Relaxed surfaces of FeCo8 (I4/mmm)

Miller indices refer to the conventional cell with roughly a = 8.5 Å, c = 2.8 Å. A slab's termination, or an adsorbate's site, needn't be the most stable one. Unless it was free, the lattice is the bulk crystal's, which may come from another functional.

A (110) slab (16 Co and 2 Fe atoms, net moment 36.4 μB), relaxed in r2SCAN+rVV10 with the first 6 atoms held:
18
Lattice="2.7996 0 0 1.3998 5.9413 0 0 0 24.0494" pbc="T T F"
Co 1.4 0 11.028
Co 2.8 1.984 11.038
Co 1.4 3.957 11.038
Co 0 0 13.022
Co 1.4 1.984 13.011
Co 2.8 3.957 13.011
Co 1.4 0 7.056
Co 2.8 1.979 7.144
Co 1.4 3.962 7.144
Fe 0 0 9.008
Co 1.4 1.976 9.055
Co 2.8 3.966 9.055
Fe 1.4 0 15.041
Co 2.8 1.976 14.994
Co 1.4 3.966 14.994
Co 1.4 1.979 16.905
Co 2.8 3.962 16.905
Co 0 0 16.994

A (301) slab (48 Co and 6 Fe atoms, net moment 109.2 μB), relaxed in r2SCAN+rVV10 with the first 18 atoms held:
54
Lattice="7.2755 0 0 2.4238 6.8599 0 0 0 24.0473" pbc="T T F"
Co 1.62 1.146 11.037
Co 4.039 1.148 11.034
Co 6.468 1.138 11.03
Co 2.428 3.426 11.034
Co 4.847 3.428 11.03
Co 7.276 3.436 11.037
Co 3.228 5.719 11.03
Co 5.664 5.715 11.037
Fe 8.083 5.717 11.034
Co 0.004 0.003 13.017
Co 2.424 0.005 13.014
Co 0.812 2.283 13.014
Co 3.232 2.286 13.01
Co 5.66 2.293 13.017
Co 4.048 4.572 13.017
Fe 6.468 4.574 13.014
Co 8.887 4.576 13.01
Co 7.276 6.855 13.01
Fe 1.605 1.135 7.014
Co 6.454 1.146 7.117
Co 4.827 3.414 7.121
Co 7.27 3.422 7.133
Co 3.23 5.704 7.117
Co 5.649 5.715 7.133
Co 8.087 5.72 7.135
Co 4.028 1.137 7.151
Co 2.414 3.419 7.151
Co 2.407 0.016 9.022
Co 0.817 2.265 9.022
Co 5.66 2.293 9.044
Co 4.048 4.573 9.044
Co 6.464 4.572 9.045
Fe 9.694 6.856 9.036
Co 3.235 2.288 9.055
Co 8.884 4.573 9.06
Co 7.271 6.854 9.06
Co 1.617 1.144 14.993
Co 6.467 1.138 15.004
Co 4.035 1.167 15.025
Co 2.444 3.416 15.025
Fe 4.857 3.435 15.012
Co 7.28 3.438 14.987
Co 3.228 5.719 15.004
Co 5.667 5.719 14.987
Co 8.087 5.72 15.002
Co 0.025 0.018 16.926
Co 2.438 0.012 16.897
Co 4.857 0.009 16.914
Co 0.824 2.295 16.897
Co 5.673 2.286 16.93
Co 1.627 4.576 16.914
Co 4.045 4.588 16.93
Co 6.464 4.572 16.912
Fe 3.246 2.296 17.034

A (211) slab (40 Co and 5 Fe atoms, net moment 91.3 μB), relaxed in r2SCAN+rVV10 with the first 15 atoms held:
45
Lattice="6.104 0 0 -0.963 7.2115 0 0 0 24.6193" pbc="T T F"
Co 3.22 2.06 10.814
Co 2.889 4.466 10.81
Co 2.568 6.864 10.814
Co 1.289 0.168 11.564
Co 0.958 2.573 11.56
Co 0.647 4.981 11.56
Co 5.141 0.691 12.306
Fe 4.82 3.089 12.31
Co 4.499 5.487 12.313
Co 2.889 1.196 13.059
Co 2.578 3.605 13.059
Co 2.247 6.01 13.055
Co 0.647 1.712 13.809
Co 0.316 4.118 13.805
Co 0.005 6.526 13.805
Co 1.908 1.821 7.234
Co 1.598 4.236 7.22
Co 1.295 6.648 7.204
Fe 5.122 7.188 7.805
Co -0.314 2.391 7.896
Co -0.618 4.795 7.895
Co 3.855 0.536 8.535
Co 3.559 2.937 8.516
Co 3.237 5.334 8.503
Co 1.58 0.987 9.344
Co 1.299 3.396 9.339
Co 0.973 5.799 9.333
Co 4.805 6.359 10.048
Fe 5.447 1.536 10.074
Co 5.129 3.937 10.077
Co 4.511 2.241 14.542
Fe 4.193 4.642 14.546
Co 3.872 7.031 14.571
Co 2.563 0.378 15.287
Co 2.237 2.782 15.281
Co 1.956 5.191 15.275
Co 0.299 0.844 16.116
Co -0.023 3.241 16.104
Co -0.319 5.641 16.084
Co 4.154 1.383 16.724
Co 3.85 3.787 16.723
Fe 3.555 6.201 16.814
Co 1.938 1.942 17.4
Co 1.628 4.357 17.385
Co 1.278 6.741 17.415

A (631) slab (72 Co and 9 Fe atoms, net moment 165.7 μB), relaxed in r2SCAN+rVV10 with the first 27 atoms held:
81
Lattice="7.2755 0 0 0.0042 11.8801 0 0 0 23.2981" pbc="T T F"
Fe 0 0 10.506
Co 4.856 0.003 10.508
Co 0.004 3.964 10.504
Co 2.424 3.96 10.502
Co 4.852 3.957 10.511
Co 2.428 7.923 10.5
Co 4.856 7.92 10.51
Co 7.275 7.916 10.508
Co 2.424 11.877 10.504
Co 0.804 1.976 11.647
Fe 5.66 1.98 11.649
Co 0.808 5.94 11.645
Co 5.664 5.943 11.647
Co 0.812 9.903 11.643
Co 3.24 1.983 11.651
Co 3.236 5.936 11.655
Co 3.24 9.9 11.653
Co 5.66 9.896 11.651
Co 1.62 -0.001 12.797
Co 6.468 0.003 12.787
Co 1.624 3.963 12.794
Fe 4.044 3.959 12.792
Co 6.464 3.956 12.79
Co 1.62 7.916 12.798
Co 4.048 7.923 12.79
Co 6.467 7.919 12.788
Co 4.044 11.876 12.794
Fe 4.767 5.936 7.107
Co 2.385 1.981 7.199
Co 4.81 1.986 7.214
Co 7.234 2.002 7.199
Co 2.34 5.884 7.217
Co 7.215 5.921 7.246
Co 4.789 9.912 7.219
Co 7.218 9.9 7.23
Co 2.366 9.956 7.151
Fe 3.232 7.926 8.139
Co 0.798 0.013 8.176
Co 3.245 0.007 8.159
Co 5.664 0.007 8.167
Co 0.805 3.942 8.191
Co 3.248 3.949 8.162
Co 5.657 3.977 8.168
Co 0.805 7.915 8.179
Co 5.652 7.911 8.165
Co 4.028 5.949 9.338
Co 1.61 1.983 9.378
Co 4.025 1.976 9.386
Co 6.453 1.983 9.384
Co 1.594 5.937 9.391
Co 6.435 5.946 9.396
Fe 1.607 9.899 9.353
Co 4.017 9.893 9.373
Co 6.455 9.901 9.395
Co 0.019 1.983 13.912
Co 2.434 1.976 13.92
Co 4.866 1.977 13.914
Co 0.031 5.946 13.925
Fe 2.441 5.94 13.945
Co 4.869 5.938 13.903
Co 2.454 9.902 13.907
Co 4.888 9.893 13.902
Co 0.02 9.89 13.96
Co 0.796 0.011 15.136
Co 3.238 0.017 15.107
Co 3.245 3.946 15.122
Co 0.799 3.953 15.139
Co 5.656 3.953 15.131
Co 3.243 7.925 15.119
Co 5.671 7.928 15.133
Co 5.667 11.863 15.13
Fe 0.816 7.914 15.159
Co 1.658 1.978 16.099
Co 4.086 1.957 16.099
Co 6.51 1.973 16.084
Co 1.682 5.884 16.147
Co 4.105 5.939 16.068
Co 6.535 5.927 16.079
Co 4.108 9.919 16.052
Co 1.708 9.956 16.081
Fe 6.556 9.903 16.191
